Relaxed surfaces of ScAu (Pm-3m)

Miller indices refer to the conventional cell with roughly a = 3.4 Å. A slab's termination, or an adsorbate's site, needn't be the most stable one. Unless it was free, the lattice is the bulk crystal's, which may come from another functional.

A (110) slab (7 Au and 7 Sc atoms), relaxed in r2SCAN:
14
Lattice="3.384 0 0 0 4.7857 0 0 0 29.257" pbc="T T F"
Sc 0 0 7.399
Au 1.692 2.393 7.64
Au 1.692 0 9.714
Sc 0 2.393 9.864
Sc 0 0 12.21
Au 1.692 2.393 12.297
Au 1.692 0 14.628
Sc 0 2.393 14.628
Sc 0 0 17.047
Au 1.692 2.393 16.96
Sc 0 2.393 19.393
Au 1.692 0 19.543
Au 1.692 2.393 21.617
Sc 0 0 21.858

A (211) slab (11 Au and 11 Sc atoms), relaxed in r2SCAN:
22
Lattice="4.7857 0 0 0 5.8612 0 0 0 28.715" pbc="T T F"
Sc 0 0.056 7.568
Au 0 2.973 7.698
Au 2.393 0.805 8.804
Sc 2.393 3.843 8.759
Sc 0 1.972 10.236
Au 0 4.973 10.315
Au 2.393 2.969 11.511
Sc 2.393 5.856 11.585
Au 0 0.836 12.945
Sc 0 3.832 13
Sc 2.393 1.954 14.358
Au 2.393 4.884 14.358
Sc 0 0.075 15.715
Au 0 3.071 15.77
Sc 2.393 3.913 17.13
Au 2.393 0.939 17.204
Au 0 4.796 18.4
Sc 0 1.936 18.479
Au 2.393 3.102 19.911
Sc 2.393 0.065 19.956
Au 0 0.934 21.017
Sc 0 3.852 21.147

A (111) slab (16 Au and 16 Sc atoms), relaxed in r2SCAN:
32
Lattice="4.7857 0 0 0 8.289 0 0 0 30.5299" pbc="T T F"
Au 0 8.203 7.846
Sc 2.393 6.773 8.36
Sc 0 2.666 8.546
Au 2.393 1.314 9.371
Au 0 5.375 9.459
Sc 2.393 4.021 10.326
Sc 0 8.187 10.478
Au 2.393 6.755 11.107
Au 0 2.711 11.43
Sc 2.393 1.259 12.306
Sc 0 5.477 12.361
Au 2.393 3.983 13.183
Au 0 0.035 13.497
Sc 2.393 6.833 14.194
Sc 0 2.772 14.348
Au 2.393 1.276 15.167
Au 0 5.632 15.362
Sc 2.393 4.135 16.181
Sc 0 0.074 16.336
Au 2.393 6.872 17.033
Au 0 2.925 17.347
Sc 2.393 1.43 18.168
Sc 0 5.649 18.224
Au 2.393 4.196 19.1
Au 0 0.153 19.423
Sc 2.393 7.01 20.052
Sc 0 2.887 20.204
Au 2.393 1.533 21.071
Au 0 5.594 21.159
Sc 2.393 4.242 21.984
Sc 0 0.135 22.17
Au 2.393 6.994 22.683

A (221) slab (28 Au and 28 Sc atoms), relaxed in r2SCAN:
56
Lattice="7.5668 0 0 -3.0267 9.0802 0 0 0 30.6919" pbc="T T F"
Au 0.947 0.326 7.784
Sc 1.454 3.078 8.139
Sc -0.042 7.494 8.159
Au 3.726 1.246 8.76
Au 2.159 5.77 8.77
Sc 3.055 8.58 8.955
Sc 4.596 4.064 9.06
Au 5.281 6.75 9.735
Au -0.764 2.335 9.761
Sc -0.016 5.048 10.33
Sc 1.545 0.525 10.356
Au 2.416 3.327 10.729
Au 0.909 7.878 10.769
Sc 4.554 1.519 11.422
Sc 3.04 6.067 11.433
Au 3.736 8.826 11.69
Au 5.236 4.26 11.901
Sc 0.018 2.518 12.524
Sc -1.517 7.09 12.505
Au 0.706 5.331 13.126
Au 2.297 0.747 13.274
Sc 2.986 3.534 13.637
Sc 1.536 8.078 13.635
Au 5.265 1.811 14.264
Au 3.787 6.271 14.321
Sc -1.508 4.542 14.749
Sc 4.498 9.073 14.691
Au -0.756 7.364 15.313
Au 0.756 2.725 15.379
Sc 1.508 5.547 15.942
Sc 3.069 1.016 16.001
Au 3.78 3.818 16.37
Au 2.302 8.279 16.428
Sc 6.031 2.011 17.057
Sc 4.581 6.555 17.055
Au 0.73 0.261 17.418
Au -0.706 4.758 17.566
Sc 1.517 2.999 18.187
Sc -0.018 7.571 18.168
Au 2.331 5.83 18.791
Au 3.831 1.263 19.002
Sc 4.526 4.022 19.259
Sc 3.013 8.57 19.269
Au 6.658 2.211 19.923
Au 5.151 6.762 19.963
Sc 1.481 0.484 20.336
Sc 0.016 5.041 20.362
Au 0.764 7.754 20.931
Au 2.286 3.339 20.957
Sc 2.971 6.025 21.632
Sc 4.512 1.509 21.737
Au 5.408 4.319 21.922
Au 3.841 8.843 21.932
Sc 0.042 2.595 22.533
Sc -1.454 7.011 22.552
Au 2.079 0.683 22.908
